Relaxed structures from a DFT study of an N vacancy near the interface of pseudomorphic Al0.25Ga0.75N on GaN(0001)

They can include metastable forms and reference structures, such as a clean host or a free molecule. Learned potentials proposed many of the starting structures, and made any amorphous part.

A periodic cell (Al40Ga280N319, charge +3), relaxed in HSE06:
639
Lattice="12.7344 11.0283 0 -12.7344 11.0283 0 0 0 25.7721" pbc="T T T"
N -0.001 1.841 0.733
N -4.783 4.596 0.711
N -1.59 4.594 0.733
N 1.588 4.594 0.733
N 4.781 4.596 0.711
N -6.37 7.352 0.667
N -3.189 7.358 0.711
N -0.001 7.357 0.667
N 3.186 7.358 0.711
N 6.367 7.353 0.667
N -11.141 10.103 0.711
N -7.962 10.107 0.711
N -4.776 10.11 0.711
N -1.596 10.11 0.711
N 1.593 10.11 0.711
N 4.773 10.11 0.711
N 7.959 10.107 0.711
N 11.139 10.103 0.711
N -9.548 12.864 0.668
N -6.367 12.869 0.711
N -3.184 12.867 0.665
N -0.001 12.869 0.709
N 3.182 12.867 0.665
N 6.365 12.869 0.711
N 9.546 12.864 0.667
N -4.777 15.622 0.71
N -1.591 15.622 0.709
N 1.588 15.622 0.709
N 4.774 15.622 0.71
N -3.185 18.381 0.71
N -0.001 18.379 0.666
N 3.182 18.381 0.71
Ga -3.199 3.666 1.314
Ga -0.001 3.676 1.344
Ga 3.197 3.667 1.314
Ga -4.785 6.438 1.325
Ga 4.783 6.438 1.325
Ga -1.592 6.451 1.314
Ga 1.589 6.451 1.314
Ga -9.549 9.185 1.339
Ga -6.367 9.185 1.326
Ga -3.186 9.197 1.339
Ga -0.001 9.194 1.325
Ga 3.184 9.197 1.339
Ga 6.365 9.185 1.326
Ga 9.546 9.185 1.339
Ga -11.128 11.939 1.314
Ga -7.958 11.946 1.325
Ga 7.955 11.946 1.325
Ga 11.126 11.939 1.314
Ga -4.769 11.952 1.326
Ga -1.597 11.954 1.327
Ga 1.595 11.954 1.327
Ga 4.767 11.952 1.326
Ga -6.362 14.704 1.338
Ga -3.182 14.699 1.326
Ga -0.001 14.705 1.34
Ga 3.18 14.699 1.326
Ga 6.359 14.704 1.338
Ga -4.78 17.463 1.326
Ga -1.588 17.461 1.327
Ga 1.586 17.461 1.327
Ga 4.778 17.463 1.326
Ga -0.001 20.207 1.325
N -3.203 3.668 3.286
N 3.201 3.668 3.286
N -4.779 6.435 3.292
N 4.777 6.435 3.292
N -1.595 6.454 3.286
N 1.592 6.454 3.286
N -9.547 9.186 3.299
N -6.367 9.188 3.29
N -3.186 9.197 3.298
N -0.001 9.193 3.29
N 3.183 9.197 3.298
N 6.364 9.188 3.29
N 9.545 9.185 3.299
N -11.127 11.935 3.286
N -7.958 11.946 3.291
N 7.956 11.946 3.291
N 11.125 11.935 3.286
N -4.773 11.95 3.289
N -1.594 11.951 3.289
N 1.592 11.951 3.289
N 4.771 11.95 3.289
N -6.363 14.703 3.298
N -3.183 14.702 3.288
N -0.001 14.705 3.296
N 3.18 14.702 3.288
N 6.36 14.703 3.298
N -4.78 17.461 3.289
N -1.591 17.462 3.289
N 1.589 17.462 3.289
N 4.777 17.461 3.289
N -0.001 20.214 3.292
N -0.001 3.676 3.369
Ga -0.001 1.774 3.851
Ga -4.796 4.6 3.916
Ga -1.648 4.627 3.851
Ga 1.645 4.627 3.851
Ga 4.793 4.6 3.916
Ga -6.374 7.354 3.922
Ga -3.198 7.367 3.916
Ga -0.001 7.368 3.916
Ga 3.196 7.367 3.916
Ga 6.371 7.354 3.922
Ga -11.139 10.089 3.916
Ga -7.956 10.106 3.918
Ga -4.78 10.115 3.918
Ga -1.593 10.118 3.919
Ga 1.59 10.118 3.919
Ga 4.777 10.115 3.918
Ga 7.953 10.106 3.918
Ga 11.136 10.089 3.916
Ga -9.54 12.859 3.916
Ga -6.362 12.864 3.918
Ga -3.183 12.868 3.923
Ga -0.001 12.868 3.92
Ga 3.18 12.868 3.923
Ga 6.36 12.864 3.918
Ga 9.537 12.859 3.916
Ga -4.768 15.623 3.918
Ga -1.592 15.622 3.92
Ga 1.589 15.622 3.92
Ga 4.766 15.623 3.918
Ga -3.185 18.372 3.918
Ga -0.001 18.372 3.923
Ga 3.183 18.372 3.918
N -0.001 1.811 5.875
N -4.779 4.596 5.884
N -1.617 4.609 5.875
N 1.614 4.609 5.875
N 4.777 4.596 5.884
N -6.369 7.353 5.885
N -3.187 7.355 5.884
N -0.001 7.352 5.887
N 3.184 7.355 5.884
N 6.367 7.353 5.885
N -11.143 10.106 5.884
N -7.959 10.11 5.882
N -4.779 10.112 5.88
N -1.592 10.111 5.882
N 1.589 10.111 5.882
N 4.776 10.112 5.88
N 7.957 10.11 5.882
N 11.141 10.106 5.884
N -9.553 12.867 5.887
N -6.369 12.865 5.881
N -3.185 12.867 5.883
N -0.001 12.867 5.881
N 3.182 12.867 5.883
N 6.367 12.865 5.881
N 9.55 12.867 5.887
N -4.774 15.623 5.88
N -1.592 15.624 5.881
N 1.59 15.624 5.881
N 4.771 15.623 5.88
N -3.185 18.377 5.88
N -0.001 18.38 5.884
N 3.183 18.377 5.88
Ga -0.001 3.676 5.977
Ga -3.207 3.668 6.495
Ga 3.205 3.668 6.495
Ga -4.784 6.438 6.51
Ga 4.781 6.438 6.51
Ga -1.597 6.457 6.495
Ga 1.594 6.457 6.495
Ga -9.543 9.18 6.506
Ga -6.366 9.191 6.513
Ga -3.187 9.204 6.506
Ga -0.001 9.206 6.514
Ga 3.184 9.204 6.506
Ga 6.363 9.191 6.513
Ga 9.541 9.18 6.506
Ga -11.125 11.931 6.495
Ga -7.948 11.941 6.514
Ga -4.773 11.95 6.513
Ga 4.77 11.95 6.513
Ga 7.946 11.941 6.514
Ga 11.123 11.931 6.495
Ga -1.591 11.953 6.514
Ga 1.589 11.953 6.514
Ga -6.355 14.701 6.506
Ga -3.18 14.704 6.514
Ga -0.001 14.705 6.514
Ga 3.177 14.704 6.514
Ga 6.352 14.701 6.505
Ga -4.775 17.458 6.513
Ga -1.593 17.457 6.514
Ga 1.591 17.457 6.514
Ga 4.772 17.458 6.513
Ga -0.001 20.208 6.51
N -3.195 3.664 8.466
N 3.193 3.664 8.466
N -4.772 6.432 8.476
N -1.588 6.448 8.466
N 1.585 6.448 8.466
N 4.77 6.432 8.476
N -9.534 9.18 8.469
N -6.364 9.191 8.473
N -3.183 9.209 8.469
N -0.001 9.187 8.475
N 3.181 9.209 8.469
N 6.361 9.191 8.473
N 9.532 9.18 8.469
N -11.128 11.944 8.466
N -7.963 11.949 8.475
N -1.591 11.95 8.472
N 1.588 11.95 8.472
N 7.96 11.949 8.475
N 11.126 11.944 8.466
N -4.776 11.951 8.472
N 4.773 11.951 8.472
N -6.353 14.696 8.469
N -3.18 14.704 8.472
N -0.001 14.706 8.474
N 3.178 14.704 8.472
N 6.351 14.695 8.469
N -4.781 17.457 8.472
N -1.595 17.463 8.473
N 1.592 17.462 8.473
N 4.779 17.457 8.472
N -0.001 20.222 8.476
Ga -4.85 4.603 9.118
Ga 4.848 4.603 9.118
Ga -6.379 7.358 9.112
Ga -3.227 7.413 9.118
Ga -0.001 7.379 9.137
Ga 3.225 7.413 9.118
Ga 6.376 7.358 9.112
Ga -11.114 10.04 9.118
Ga 11.111 10.04 9.118
Ga -7.948 10.106 9.116
Ga -4.783 10.124 9.114
Ga -1.589 10.125 9.116
Ga 1.586 10.125 9.116
Ga 4.78 10.124 9.114
Ga 7.946 10.106 9.116
Ga -9.529 12.853 9.137
Ga -6.359 12.859 9.116
Ga -3.181 12.869 9.11
Ga -0.001 12.871 9.113
Ga 3.178 12.869 9.11
Ga 6.356 12.859 9.116
Ga 9.527 12.853 9.136
Ga -4.758 15.622 9.114
Ga -1.591 15.622 9.113
Ga 1.588 15.622 9.113
Ga 4.756 15.622 9.114
Ga -3.19 18.363 9.114
Ga -0.001 18.365 9.112
Ga 3.187 18.363 9.114
Ga -0.001 1.425 9.252
Ga -1.95 4.801 9.252
Ga 1.947 4.801 9.252
N -0.001 1.827 11.079
N -4.771 4.595 11.066
N -1.602 4.6 11.079
N 1.6 4.6 11.079
N 4.768 4.595 11.066
N -3.182 7.347 11.066
N 3.179 7.347 11.066
N -6.366 7.351 11.062
N -0.001 7.353 11.073
N 6.364 7.351 11.062
N -11.146 10.114 11.066
N -7.958 10.11 11.069
N -4.779 10.111 11.068
N -1.591 10.111 11.069
N 1.589 10.111 11.069
N 4.777 10.111 11.068
N 7.955 10.11 11.069
N 11.144 10.114 11.066
N -9.551 12.865 11.073
N -6.369 12.864 11.069
N -3.185 12.867 11.062
N -0.001 12.864 11.068
N 3.183 12.867 11.062
N 6.366 12.864 11.069
N 9.548 12.865 11.073
N -4.775 15.625 11.067
N -1.595 15.626 11.067
N 1.593 15.626 11.067
N 4.772 15.625 11.067
N -3.185 18.378 11.067
N -0.001 18.383 11.062
N 3.183 18.378 11.067
Ga -0.001 3.676 11.701
Ga -4.785 6.438 11.721
Ga 4.782 6.438 11.721
Ga -9.543 9.181 11.708
Ga -6.366 9.187 11.716
Ga -3.186 9.203 11.708
Ga -0.001 9.209 11.723
Ga 3.184 9.203 11.708
Ga 6.363 9.187 11.716
Ga 9.541 9.181 11.708
Ga -7.945 11.939 11.723
Ga 7.943 11.939 11.723
Ga -4.769 11.95 11.715
Ga -1.594 11.955 11.714
Ga 1.592 11.955 11.714
Ga 4.767 11.95 11.715
Ga -6.356 14.701 11.708
Ga -3.181 14.702 11.713
Ga -0.001 14.705 11.7
Ga 3.179 14.702 11.713
Ga 6.354 14.701 11.708
Ga -4.777 17.461 11.715
Ga -1.591 17.459 11.714
Ga 1.589 17.459 11.714
Ga 4.775 17.461 11.715
Ga -0.001 20.207 11.72
Ga -3.22 3.653 11.754
Ga 3.217 3.653 11.754
Ga -1.59 6.475 11.754
Ga 1.587 6.475 11.754
Ga -11.106 11.929 11.754
Ga 11.104 11.929 11.754
N -0.001 3.676 13.625
N -9.553 9.192 13.647
N -3.184 9.188 13.647
N 3.182 9.188 13.647
N 9.55 9.192 13.647
N -6.371 14.705 13.647
N -0.001 14.705 13.644
N 6.368 14.705 13.647
N -3.184 3.64 13.683
N 3.182 3.64 13.683
N -4.805 6.449 13.67
N 4.802 6.45 13.67
N -1.562 6.45 13.683
N 1.559 6.45 13.683
N -6.368 9.155 13.669
N -0.001 9.154 13.672
N 6.366 9.155 13.669
N -11.113 11.966 13.683
N -7.991 11.965 13.673
N -4.747 11.965 13.669
N -1.623 11.964 13.668
N 1.621 11.964 13.668
N 4.745 11.965 13.669
N 7.989 11.965 13.672
N 11.111 11.966 13.683
N -3.186 14.67 13.668
N 3.183 14.67 13.668
N -4.808 17.479 13.668
N -1.563 17.48 13.668
N 1.561 17.48 13.668
N 4.805 17.479 13.669
N -0.001 20.187 13.67
Ga -0.001 1.84 14.307
Ga -4.787 4.598 14.306
Ga -1.591 4.594 14.307
Ga 1.589 4.594 14.307
Ga 4.785 4.598 14.306
Al -6.371 7.353 14.281
Ga -3.192 7.36 14.306
Al -0.001 7.361 14.297
Ga 3.19 7.36 14.306
Al 6.369 7.353 14.281
Ga -11.141 10.099 14.306
Ga -7.96 10.106 14.298
Ga -4.776 10.11 14.296
Ga -1.596 10.113 14.297
Ga 1.593 10.113 14.297
Ga 4.773 10.11 14.296
Ga 7.958 10.106 14.298
Ga 11.139 10.099 14.306
Al -9.545 12.862 14.297
Ga -6.365 12.868 14.298
Al -3.184 12.867 14.278
Ga -0.001 12.87 14.292
Al 3.181 12.867 14.278
Ga 6.362 12.868 14.298
Al 9.543 12.862 14.297
Ga -4.775 15.623 14.294
Ga -1.591 15.622 14.291
Ga 1.588 15.622 14.291
Ga 4.773 15.623 14.294
Ga -3.184 18.38 14.294
Al -0.001 18.377 14.279
Ga 3.182 18.38 14.294
N -0.001 1.876 16.248
N -1.56 4.576 16.248
N 1.558 4.576 16.248
N -6.367 7.352 16.17
N -0.001 7.351 16.179
N 6.365 7.352 16.17
N -11.114 10.093 16.25
N -7.99 10.092 16.246
N -4.746 10.091 16.245
N -1.623 10.091 16.246
N 1.621 10.091 16.246
N 4.743 10.091 16.245
N 7.988 10.092 16.246
N 11.112 10.093 16.25
N -9.552 12.866 16.179
N -6.369 12.901 16.246
N -3.185 12.866 16.168
N -0.001 12.901 16.243
N 3.183 12.866 16.169
N 6.367 12.901 16.246
N 9.55 12.866 16.179
N -4.808 15.606 16.244
N -1.563 15.607 16.242
N 1.561 15.607 16.242
N 4.806 15.606 16.244
N -3.185 18.417 16.244
N -0.001 18.382 16.169
N 3.183 18.416 16.244
N -4.806 4.578 16.25
N 4.803 4.578 16.25
N -3.184 7.386 16.25
N 3.182 7.386 16.25
Al -0.001 14.705 16.846
Ga -3.186 3.668 16.863
Al -0.001 3.676 16.862
Ga 3.184 3.668 16.863
Ga -4.786 6.439 16.86
Ga -1.586 6.438 16.863
Ga 1.584 6.438 16.863
Ga 4.784 6.439 16.86
Al -9.551 9.189 16.852
Ga -6.367 9.181 16.855
Al -3.185 9.192 16.853
Ga -0.001 9.185 16.859
Al 3.182 9.192 16.853
Ga 6.365 9.181 16.855
Al 9.548 9.189 16.852
Ga 7.962 11.95 16.86
Ga -11.136 11.95 16.863
Ga -7.964 11.95 16.86
Ga -4.767 11.952 16.854
Ga -1.6 11.954 16.853
Ga 1.598 11.953 16.853
Ga 4.765 11.952 16.854
Ga 11.133 11.95 16.863
Al -6.366 14.704 16.852
Ga -3.184 14.696 16.852
Ga 3.182 14.696 16.852
Al 6.364 14.704 16.852
Ga -4.784 17.465 16.854
Ga -1.586 17.465 16.852
Ga 1.583 17.465 16.852
Ga 4.781 17.465 16.854
Ga -0.001 20.207 16.86
N -0.001 3.676 18.747
N -9.552 9.191 18.74
N -3.185 9.189 18.74
N 3.182 9.19 18.74
N 9.55 9.191 18.74
N -6.369 14.705 18.74
N -0.001 14.705 18.736
N 6.367 14.705 18.74
N -3.183 3.639 18.813
N 3.181 3.639 18.812
N -4.809 6.452 18.811
N -1.56 6.45 18.812
N 1.558 6.45 18.812
N 4.806 6.452 18.811
N -6.368 9.153 18.807
N -0.001 9.152 18.81
N 6.366 9.153 18.807
N -11.113 11.967 18.812
N -7.993 11.966 18.811
N -4.744 11.966 18.806
N -1.625 11.966 18.806
N 1.623 11.966 18.806
N 4.742 11.966 18.806
N 7.991 11.966 18.811
N 11.11 11.967 18.812
N -3.185 14.667 18.805
N 3.183 14.667 18.805
N -4.809 17.48 18.806
N -1.561 17.481 18.805
N 1.558 17.481 18.805
N 4.807 17.48 18.806
N -0.001 20.182 18.81
Ga -0.001 1.846 19.422
Ga -4.785 4.591 19.417
Ga -1.586 4.591 19.422
Ga 1.584 4.591 19.422
Ga 4.782 4.591 19.417
Al -6.37 7.353 19.413
Ga -3.185 7.361 19.417
Al -0.001 7.353 19.417
Ga 3.183 7.361 19.417
Al 6.367 7.353 19.413
Ga -11.137 10.104 19.417
Ga -7.967 10.104 19.415
Ga -4.77 10.106 19.414
Ga -1.6 10.107 19.414
Ga 1.598 10.107 19.414
Ga 4.768 10.106 19.414
Ga 7.964 10.104 19.415
Ga 11.134 10.104 19.417
Al -9.552 12.866 19.417
Ga -6.367 12.874 19.415
Al -3.184 12.867 19.41
Ga -0.001 12.875 19.411
Al 3.182 12.867 19.41
Ga 6.365 12.874 19.415
Al 9.549 12.866 19.417
Ga -4.782 15.62 19.413
Ga -1.586 15.619 19.411
Ga 1.583 15.619 19.411
Ga 4.78 15.62 19.413
Ga -3.184 18.387 19.413
Al -0.001 18.379 19.412
Ga 3.182 18.387 19.413
N -6.369 7.352 21.301
N -0.001 7.351 21.306
N 6.366 7.352 21.301
N -9.553 12.867 21.306
N -3.185 12.866 21.299
N 3.182 12.866 21.299
N 9.55 12.867 21.306
N -0.001 18.38 21.3
N -0.001 1.876 21.378
N -4.808 4.576 21.373
N -1.56 4.576 21.379
N 1.558 4.576 21.378
N 4.806 4.576 21.373
N -3.184 7.389 21.373
N 3.182 7.389 21.373
N -11.112 10.091 21.373
N -7.992 10.091 21.371
N -4.744 10.091 21.37
N -1.625 10.091 21.37
N 1.623 10.091 21.37
N 4.742 10.091 21.37
N 7.99 10.091 21.371
N 11.109 10.091 21.373
N -6.368 12.903 21.37
N -0.001 12.904 21.367
N 6.366 12.904 21.37
N -4.809 15.605 21.369
N -1.561 15.605 21.367
N 1.558 15.605 21.367
N 4.806 15.605 21.369
N -3.185 18.418 21.369
N 3.182 18.418 21.369
Ga -3.186 3.668 21.977
Al -0.001 3.676 21.982
Ga 3.183 3.668 21.977
Ga -4.785 6.438 21.972
Ga -1.586 6.438 21.977
Ga 1.584 6.438 21.977
Ga 4.783 6.438 21.972
Al -9.551 9.189 21.973
Ga -6.368 9.182 21.971
Al -3.185 9.192 21.973
Ga -0.001 9.184 21.971
Al 3.182 9.192 21.973
Ga 6.365 9.182 21.971
Al 9.549 9.189 21.973
Ga -11.136 11.951 21.977
Ga -7.966 11.951 21.972
Ga -4.768 11.952 21.971
Ga -1.6 11.953 21.97
Ga 1.598 11.953 21.97
Ga 4.765 11.952 21.971
Ga 7.963 11.951 21.972
Ga 11.134 11.951 21.977
Al -6.367 14.704 21.973
Ga -3.184 14.696 21.97
Al -0.001 14.705 21.97
Ga 3.182 14.696 21.97
Al 6.364 14.704 21.973
Ga -4.783 17.466 21.971
Ga -1.585 17.465 21.97
Ga 1.583 17.465 21.97
Ga 4.781 17.465 21.971
Ga -0.001 20.208 21.971
N -3.184 3.638 23.938
N 3.182 3.638 23.938
N -0.001 3.676 23.881
N -4.812 6.454 23.93
N -1.56 6.452 23.938
N 1.557 6.452 23.938
N 4.809 6.454 23.93
N -9.551 9.19 23.867
N -6.368 9.151 23.93
N -3.185 9.191 23.867
N -0.001 9.152 23.93
N 3.182 9.191 23.867
N 6.366 9.151 23.93
N 9.549 9.19 23.867
N -11.111 11.967 23.938
N -7.993 11.967 23.93
N -4.742 11.967 23.929
N -1.627 11.968 23.928
N 1.625 11.968 23.928
N 4.739 11.967 23.929
N 7.991 11.967 23.93
N 11.109 11.967 23.938
N -6.368 14.704 23.867
N -3.184 14.665 23.927
N -0.001 14.705 23.864
N 3.182 14.665 23.927
N 6.365 14.704 23.867
N -4.811 17.481 23.929
N -1.559 17.481 23.928
N 1.556 17.481 23.928
N 4.808 17.481 23.929
N -0.001 20.177 23.93
Ga -0.001 1.842 24.533
Ga -4.786 4.595 24.524
Ga -1.59 4.593 24.533
Ga 1.587 4.593 24.533
Ga 4.783 4.595 24.524
Al -6.371 7.353 24.536
Ga -3.189 7.361 24.524
Al -0.001 7.357 24.535
Ga 3.186 7.361 24.524
Al 6.368 7.353 24.535
Ga -11.139 10.101 24.524
Ga -7.964 10.106 24.525
Ga -4.773 10.108 24.525
Ga -1.598 10.11 24.525
Ga 1.595 10.11 24.525
Ga 4.77 10.108 24.525
Ga 7.961 10.106 24.525
Ga 11.137 10.102 24.524
Al -9.549 12.864 24.535
Ga -6.366 12.871 24.525
Al -3.184 12.867 24.535
Ga -0.001 12.872 24.525
Al 3.181 12.867 24.535
Ga 6.364 12.871 24.525
Al 9.546 12.864 24.535
Ga -4.778 15.621 24.525
Ga -1.588 15.62 24.525
Ga 1.586 15.62 24.524
Ga 4.776 15.621 24.525
Ga -3.184 18.383 24.525
Al -0.001 18.377 24.535
Ga 3.182 18.383 24.525
